Relaxed structures from a DFT study of HN(CH3)2 adsorbed on Mo/Si-terminated tetragonal MoSi2(110)

They can include metastable forms and reference structures, such as a clean host or a free molecule. Learned potentials proposed many of the starting structures, and made any amorphous part.

A slab (C2H7Mo28NSi56), relaxed in rev-vdW-DF2 with the first 42 atoms held:
94
Lattice="12.0174 0 0 -6.0044 10.4182 0 0 0 25" pbc="T T F"
Si 10.746 0.245 6
Mo 8.155 0.744 6
Si 5.564 1.243 6
Si 3.021 1.733 6
Mo 0.43 2.232 6
Si 9.857 2.732 6
Si 7.314 3.222 6
Mo 4.723 3.721 6
Si 2.132 4.22 6
Si -0.411 4.71 6
Mo -3.002 5.209 6
Si 6.424 5.708 6
Si 3.881 6.198 6
Mo 1.29 6.697 6
Si -1.301 7.197 6
Si -3.844 7.686 6
Mo 5.583 8.186 6
Si 2.992 8.685 6
Si 0.449 9.175 6
Mo -2.142 9.674 6
Si -4.733 10.173 6
Mo 0 0 8.274
Si 9.426 0.499 8.274
Si 6.884 0.989 8.274
Mo 4.293 1.488 8.274
Si 1.702 1.988 8.274
Si -0.841 2.477 8.274
Mo 8.585 2.977 8.274
Si 5.994 3.476 8.274
Si 3.451 3.966 8.274
Mo 0.86 4.465 8.274
Si -1.731 4.964 8.274
Si 7.744 5.454 8.274
Mo 5.153 5.953 8.274
Si 2.562 6.452 8.274
Si 0.019 6.942 8.274
Mo -2.572 7.441 8.274
Si 6.854 7.941 8.274
Si 4.312 8.431 8.274
Mo 1.721 8.93 8.274
Si -0.871 9.429 8.274
Si -3.413 9.919 8.274
Mo 8.153 0.743 10.515
Mo 0.428 2.218 10.533
Mo 4.722 3.719 10.514
Mo -3.002 5.209 10.515
Mo 1.291 6.699 10.512
Mo 5.586 8.201 10.536
Mo -2.14 9.674 10.514
Si 10.748 0.245 10.582
Si 5.566 1.244 10.57
Si 3.022 1.735 10.569
Si 9.854 2.733 10.566
Si 7.312 3.223 10.568
Si 2.133 4.222 10.566
Si -0.412 4.713 10.566
Si 6.424 5.706 10.568
Si 3.881 6.196 10.566
Si -1.3 7.196 10.567
Si -3.842 7.686 10.568
Si 2.989 8.684 10.566
Si 0.446 9.174 10.57
Si -4.735 10.174 10.579
Mo 4.295 1.491 12.719
Mo 8.584 2.978 12.718
Mo 0.861 4.471 12.714
Mo 5.15 5.95 12.717
Mo -2.571 7.441 12.718
Mo 1.718 8.925 12.719
Mo 0 0.007 12.814
Si 9.384 0.503 12.801
Si 6.907 0.986 12.836
Si 1.686 2.013 12.83
Si -0.82 2.503 12.814
Si 5.97 3.477 12.823
Si 3.474 3.965 12.827
Si -1.754 4.966 12.829
Si 7.767 5.453 12.828
Si 2.536 6.452 12.826
Si 0.04 6.943 12.819
Si 6.834 7.914 12.825
Si 4.316 8.402 12.818
Si -0.895 9.432 12.836
Si -3.372 9.918 12.793
N 5.969 10.313 15.192
H 5.594 9.36 15.274
H 10.027 0.694 15.477
H -4.085 9.553 15.463
H 1.74 0.889 15.732
H -0.651 1.839 15.752
C 11.036 0.8 15.895
C -4.74 10.328 15.883
H 11.009 0.574 16.975
H -4.865 10.151 16.966

A slab (C2H7Mo28NSi56), relaxed in rev-vdW-DF2 with the first 42 atoms held:
94
Lattice="12.0174 0 0 -6.0044 10.4182 0 0 0 25" pbc="T T F"
Si 10.746 0.245 6
Mo 8.155 0.744 6
Si 5.564 1.243 6
Si 3.021 1.733 6
Mo 0.43 2.232 6
Si 9.857 2.732 6
Si 7.314 3.222 6
Mo 4.723 3.721 6
Si 2.132 4.22 6
Si -0.411 4.71 6
Mo -3.002 5.209 6
Si 6.424 5.708 6
Si 3.881 6.198 6
Mo 1.29 6.697 6
Si -1.301 7.197 6
Si -3.844 7.686 6
Mo 5.583 8.186 6
Si 2.992 8.685 6
Si 0.449 9.175 6
Mo -2.142 9.674 6
Si -4.733 10.173 6
Mo 0 0 8.274
Si 9.426 0.499 8.274
Si 6.884 0.989 8.274
Mo 4.293 1.488 8.274
Si 1.702 1.988 8.274
Si -0.841 2.477 8.274
Mo 8.585 2.977 8.274
Si 5.994 3.476 8.274
Si 3.451 3.966 8.274
Mo 0.86 4.465 8.274
Si -1.731 4.964 8.274
Si 7.744 5.454 8.274
Mo 5.153 5.953 8.274
Si 2.562 6.452 8.274
Si 0.019 6.942 8.274
Mo -2.572 7.441 8.274
Si 6.854 7.941 8.274
Si 4.312 8.431 8.274
Mo 1.721 8.93 8.274
Si -0.871 9.429 8.274
Si -3.413 9.919 8.274
Mo 8.153 0.744 10.514
Mo 0.427 2.217 10.536
Mo 4.722 3.719 10.513
Mo -3.002 5.209 10.515
Mo 1.292 6.699 10.514
Mo 5.586 8.2 10.534
Mo -2.14 9.675 10.515
Si 10.748 0.244 10.579
Si 5.567 1.244 10.569
Si 3.024 1.734 10.566
Si 9.855 2.732 10.568
Si 7.312 3.222 10.567
Si 2.132 4.222 10.567
Si -0.411 4.712 10.568
Si 6.425 5.706 10.566
Si 3.881 6.196 10.566
Si -1.299 7.196 10.568
Si -3.841 7.685 10.567
Si 2.99 8.683 10.568
Si 0.447 9.174 10.57
Si -4.735 10.174 10.581
Mo 4.295 1.492 12.719
Mo 8.584 2.977 12.718
Mo 0.862 4.467 12.717
Mo 5.152 5.947 12.714
Mo -2.571 7.44 12.718
Mo 1.718 8.927 12.718
Si 9.385 0.5 12.793
Si 6.908 0.985 12.836
Si 1.696 2.015 12.819
Si -0.823 2.506 12.823
Si 5.972 3.475 12.82
Si 3.476 3.966 12.826
Si -1.755 4.966 12.828
Si 7.767 5.452 12.829
Si 2.538 6.453 12.828
Si 0.042 6.941 12.823
Si 6.832 7.916 12.82
Si 4.326 8.406 12.826
Si -0.895 9.432 12.836
Si -3.372 9.915 12.797
Mo 6.012 10.411 12.814
N 0.031 0.114 15.191
H 0.305 1.101 15.27
H 10.016 0.66 15.465
H -3.951 9.947 15.473
H 4.379 9.353 15.74
H 6.858 8.664 15.75
C -4.943 9.733 15.892
C 4.747 10.379 15.886
H 10.859 0.155 16.967
H -4.939 9.959 16.973

A slab (C2H7Mo28NSi56), relaxed in rev-vdW-DF2 with the first 42 atoms held:
94
Lattice="12.0174 0 0 -6.0044 10.4182 0 0 0 25" pbc="T T F"
Si 10.746 0.245 6
Mo 8.155 0.744 6
Si 5.564 1.243 6
Si 3.021 1.733 6
Mo 0.43 2.232 6
Si 9.857 2.732 6
Si 7.314 3.222 6
Mo 4.723 3.721 6
Si 2.132 4.22 6
Si -0.411 4.71 6
Mo -3.002 5.209 6
Si 6.424 5.708 6
Si 3.881 6.198 6
Mo 1.29 6.697 6
Si -1.301 7.197 6
Si -3.844 7.686 6
Mo 5.583 8.186 6
Si 2.992 8.685 6
Si 0.449 9.175 6
Mo -2.142 9.674 6
Si -4.733 10.173 6
Mo 0 0 8.274
Si 9.426 0.499 8.274
Si 6.884 0.989 8.274
Mo 4.293 1.488 8.274
Si 1.702 1.988 8.274
Si -0.841 2.477 8.274
Mo 8.585 2.977 8.274
Si 5.994 3.476 8.274
Si 3.451 3.966 8.274
Mo 0.86 4.465 8.274
Si -1.731 4.964 8.274
Si 7.744 5.454 8.274
Mo 5.153 5.953 8.274
Si 2.562 6.452 8.274
Si 0.019 6.942 8.274
Mo -2.572 7.441 8.274
Si 6.854 7.941 8.274
Si 4.312 8.431 8.274
Mo 1.721 8.93 8.274
Si -0.871 9.429 8.274
Si -3.413 9.919 8.274
Mo 8.154 0.742 10.514
Mo 0.43 2.232 10.514
Mo 4.723 3.722 10.513
Mo -2.999 5.224 10.536
Mo 1.292 6.698 10.514
Mo 5.581 8.185 10.515
Mo -2.145 9.659 10.534
Si 10.745 0.246 10.568
Si 5.565 1.245 10.566
Si 3.021 1.736 10.566
Si 9.856 2.73 10.568
Si 7.313 3.22 10.567
Si 2.133 4.219 10.567
Si -0.41 4.709 10.568
Si 6.422 5.707 10.566
Si 3.879 6.198 10.569
Si -1.303 7.198 10.579
Si -3.842 7.686 10.581
Si 2.994 8.685 10.57
Si 0.451 9.176 10.568
Si -4.735 10.174 10.566
Mo -0.001 0.001 12.718
Mo 4.294 1.494 12.714
Mo 8.583 2.974 12.717
Mo 0.862 4.464 12.718
Mo 5.151 5.949 12.719
Mo 1.723 8.933 12.718
Si 9.403 0.5 12.823
Si 6.907 0.988 12.828
Si 1.678 1.99 12.829
Si -0.817 2.475 12.828
Si 5.969 3.476 12.826
Si 3.473 3.966 12.82
Si -1.749 4.936 12.823
Si 7.749 5.426 12.819
Si 2.538 6.456 12.836
Si 0.061 6.941 12.793
Mo -2.571 7.449 12.814
Si 6.813 7.945 12.798
Si 4.336 8.427 12.836
Si -0.885 9.454 12.827
Si -3.392 9.944 12.819
N -2.605 7.329 15.191
H -2.896 6.347 15.271
H -0.582 6.746 15.466
H 7.402 7.952 15.474
H -0.917 8.477 15.74
H -3.383 9.212 15.75
C -1.304 7.458 15.886
C -3.619 8.148 15.893
H -1.416 7.266 16.968
H -3.628 7.921 16.973
